Relaxed surfaces of SrRh2B2 (Fddd)

Miller indices refer to the conventional cell with roughly a = 6.1 Å, b = 9.4 Å, c = 10.7 Å. A slab's termination, or an adsorbate's site, needn't be the most stable one. Unless it was free, the lattice is the bulk crystal's, which may come from another functional.

A (111) slab (8 B, 8 Rh and 4 Sr atoms), relaxed in r2SCAN:
20
Lattice="5.5838 0 0 -1.6298 5.8943 0 0 0 23.4188" pbc="T T F"
Sr 4.249 1.343 7.595
B 2.78 3.869 8.249
Rh 1.397 2.441 8.401
B 1.674 0.581 9.141
Rh -1.325 4.807 9.296
Rh 1.44 4.968 9.417
B 0.036 3.284 9.672
Rh 0.216 1.375 10.599
B 2.896 5.62 10.759
Sr 3.037 2.527 11.126
Sr 0.223 4.888 12.293
B 0.364 1.795 12.659
Rh 4.673 0.146 12.82
B 3.224 4.131 13.746
Rh 1.82 2.448 14.002
Rh 4.585 2.608 14.123
B 3.215 0.94 14.278
Rh 1.863 4.974 15.017
B 0.48 3.546 15.17
Sr 0.64 0.178 15.823

A (111) slab with C added as an adsorbate (16 B, 1 C, 16 Rh and 8 Sr atoms), relaxed in r2SCAN with the first 20 atoms held:
41
Lattice="3.954 5.8943 0 -7.2137 5.8943 0 0 0 23.4188" pbc="T T F"
Sr -1.335 1.343 6.345
Sr -2.965 7.238 6.345
B -2.804 3.869 6.999
B -4.434 9.763 6.999
Rh 1.397 2.441 7.151
Rh -0.233 8.336 7.151
B -5.539 6.475 7.891
B 0.044 6.475 7.891
Rh -1.325 4.807 8.046
Rh -2.955 10.701 8.046
Rh -4.144 4.968 8.167
Rh 1.44 4.968 8.167
B 0.036 3.284 8.422
B -1.594 9.179 8.422
Rh 0.216 1.375 9.349
Rh -1.414 7.269 9.349
B -2.688 5.62 9.509
B 2.896 5.62 9.509
Sr -2.547 2.527 9.876
Sr -4.177 8.422 9.876
Sr 0.211 4.878 11.036
Sr -5.354 4.866 11.074
B 0.355 1.784 11.405
B -1.243 7.686 11.422
Rh -2.531 6.031 11.546
Rh 3.049 6.006 11.555
B -2.372 4.143 12.528
B -4.021 9.988 12.506
Rh -1.009 2.58 12.84
Rh -5.414 8.314 12.755
Rh 0.158 8.374 12.809
Rh -2.665 8.464 12.848
B -3.976 6.827 12.966
B 1.555 6.839 12.982
Rh 1.816 4.971 13.73
Rh -3.668 5.048 13.824
B 0.438 3.551 13.884
B -1.353 9.255 14.184
Sr -0.966 6.11 14.645
Sr -6.679 6.056 14.677
C -4.759 4.25 15.188

A (111) slab with C added as an adsorbate (16 B, 1 C, 16 Rh and 8 Sr atoms), relaxed in r2SCAN with the first 20 atoms held:
41
Lattice="3.954 5.8943 0 -7.2137 5.8943 0 0 0 23.4188" pbc="T T F"
Sr -1.335 1.343 6.345
Sr -2.965 7.238 6.345
B -2.804 3.869 6.999
B -4.434 9.763 6.999
Rh 1.397 2.441 7.151
Rh -0.233 8.336 7.151
B -5.539 6.475 7.891
B 0.044 6.475 7.891
Rh -1.325 4.807 8.046
Rh -2.955 10.701 8.046
Rh -4.144 4.968 8.167
Rh 1.44 4.968 8.167
B 0.036 3.284 8.422
B -1.594 9.179 8.422
Rh 0.216 1.375 9.349
Rh -1.414 7.269 9.349
B -2.688 5.62 9.509
B 2.896 5.62 9.509
Sr -2.547 2.527 9.876
Sr -4.177 8.422 9.876
Sr 0.227 4.887 11.04
Sr -5.397 4.853 11.064
B 0.326 1.821 11.416
B -1.227 7.64 11.412
Rh -2.525 5.952 11.506
Rh 2.993 6.084 11.553
B -2.42 4.109 12.528
Rh -5.415 8.413 12.71
B -3.876 10.174 12.673
B -4.024 6.809 12.837
Rh -2.626 8.28 12.795
Rh 0.155 8.362 12.827
Rh -1.014 2.632 12.876
B 1.51 6.869 12.974
C -2.772 10.113 13.684
Rh -3.738 5.058 13.758
Rh 1.826 5.07 13.835
B 0.436 3.673 13.852
B -1.389 9.73 14.019
Sr -1.02 6.101 14.59
Sr -6.52 6.532 14.734

A (111) slab (16 B, 16 Rh and 8 Sr atoms), relaxed in r2SCAN with the first 20 atoms held:
40
Lattice="3.954 5.8943 0 -7.2137 5.8943 0 0 0 23.4188" pbc="T T F"
Sr -1.335 1.343 6.345
Sr -2.965 7.238 6.345
B -2.804 3.869 6.999
B -4.434 9.763 6.999
Rh 1.397 2.441 7.151
Rh -0.233 8.336 7.151
B -5.539 6.475 7.891
B 0.044 6.475 7.891
Rh -1.325 4.807 8.046
Rh -2.955 10.701 8.046
Rh -4.144 4.968 8.167
Rh 1.44 4.968 8.167
B 0.036 3.284 8.422
B -1.594 9.179 8.422
Rh 0.216 1.375 9.349
Rh -1.414 7.269 9.349
B -2.688 5.62 9.509
B 2.896 5.62 9.509
Sr -2.547 2.527 9.876
Sr -4.177 8.422 9.876
Sr -5.36 4.888 11.045
Sr 0.224 4.889 11.045
B 0.363 1.797 11.41
B -1.266 7.69 11.412
Rh -2.542 6.042 11.572
Rh 3.043 6.041 11.571
B -2.364 4.131 12.493
B -3.993 10.025 12.494
Rh -5.396 8.344 12.753
Rh 0.187 8.345 12.754
Rh -1 2.611 12.874
Rh -2.63 8.504 12.876
B -3.996 6.839 13.036
B 1.586 6.838 13.037
Rh -3.721 4.975 13.768
Rh 1.862 4.975 13.768
B 0.482 3.542 13.926
B -1.146 9.435 13.929
Sr -6.576 6.068 14.575
Sr -0.993 6.068 14.578

A (111) slab with O added as an adsorbate (16 B, 1 O, 16 Rh and 8 Sr atoms), relaxed in r2SCAN with the first 20 atoms held:
41
Lattice="3.954 5.8943 0 -7.2137 5.8943 0 0 0 23.4188" pbc="T T F"
Sr -1.335 1.343 6.345
Sr -2.965 7.238 6.345
B -2.804 3.869 6.999
B -4.434 9.763 6.999
Rh 1.397 2.441 7.151
Rh -0.233 8.336 7.151
B -5.539 6.475 7.891
B 0.044 6.475 7.891
Rh -1.325 4.807 8.046
Rh -2.955 10.701 8.046
Rh -4.144 4.968 8.167
Rh 1.44 4.968 8.167
B 0.036 3.284 8.422
B -1.594 9.179 8.422
Rh 0.216 1.375 9.349
Rh -1.414 7.269 9.349
B -2.688 5.62 9.509
B 2.896 5.62 9.509
Sr -2.547 2.527 9.876
Sr -4.177 8.422 9.876
Sr -5.363 4.885 11.036
Sr 0.222 4.875 11.053
B 0.359 1.797 11.428
B -1.276 7.696 11.404
Rh -2.542 6.04 11.566
Rh 3.043 6.024 11.554
B -2.368 4.134 12.499
B -4.012 10.015 12.492
Rh 0.174 8.349 12.742
Rh -1.028 2.587 12.847
Rh -5.421 8.348 12.792
Rh -2.64 8.501 12.87
B -4.008 6.852 13.026
B 1.584 6.851 12.997
Rh 1.89 5.033 13.743
Rh -3.733 4.982 13.757
B -1.158 9.433 13.92
B 0.351 3.469 14.107
Sr -6.578 6.017 14.548
Sr -1.027 6.088 14.641
O 0.427 4.18 15.216

A (111) slab with O added as an adsorbate (16 B, 1 O, 16 Rh and 8 Sr atoms), relaxed in r2SCAN with the first 20 atoms held:
41
Lattice="3.954 5.8943 0 -7.2137 5.8943 0 0 0 23.4188" pbc="T T F"
Sr -1.335 1.343 6.345
Sr -2.965 7.238 6.345
B -2.804 3.869 6.999
B -4.434 9.763 6.999
Rh 1.397 2.441 7.151
Rh -0.233 8.336 7.151
B -5.539 6.475 7.891
B 0.044 6.475 7.891
Rh -1.325 4.807 8.046
Rh -2.955 10.701 8.046
Rh -4.144 4.968 8.167
Rh 1.44 4.968 8.167
B 0.036 3.284 8.422
B -1.594 9.179 8.422
Rh 0.216 1.375 9.349
Rh -1.414 7.269 9.349
B -2.688 5.62 9.509
B 2.896 5.62 9.509
Sr -2.547 2.527 9.876
Sr -4.177 8.422 9.876
Sr 0.223 4.862 11.026
Sr -5.381 4.899 11.066
B 0.352 1.818 11.411
B -1.256 7.693 11.402
Rh -2.529 6.029 11.557
Rh 3.037 6.038 11.557
B -2.396 4.11 12.514
B -4.066 9.989 12.513
Rh -5.385 8.282 12.75
Rh 0.181 8.355 12.758
Rh -1.001 2.605 12.853
Rh -2.616 8.5 12.863
B -3.978 6.84 12.972
B 1.613 6.857 12.952
Rh 1.729 4.937 13.673
Rh -3.745 4.997 13.759
B -1.167 9.448 13.923
B 0.596 3.106 14.389
Sr -0.993 6.053 14.534
Sr -6.729 6.074 14.729
O 0.402 2.504 15.512
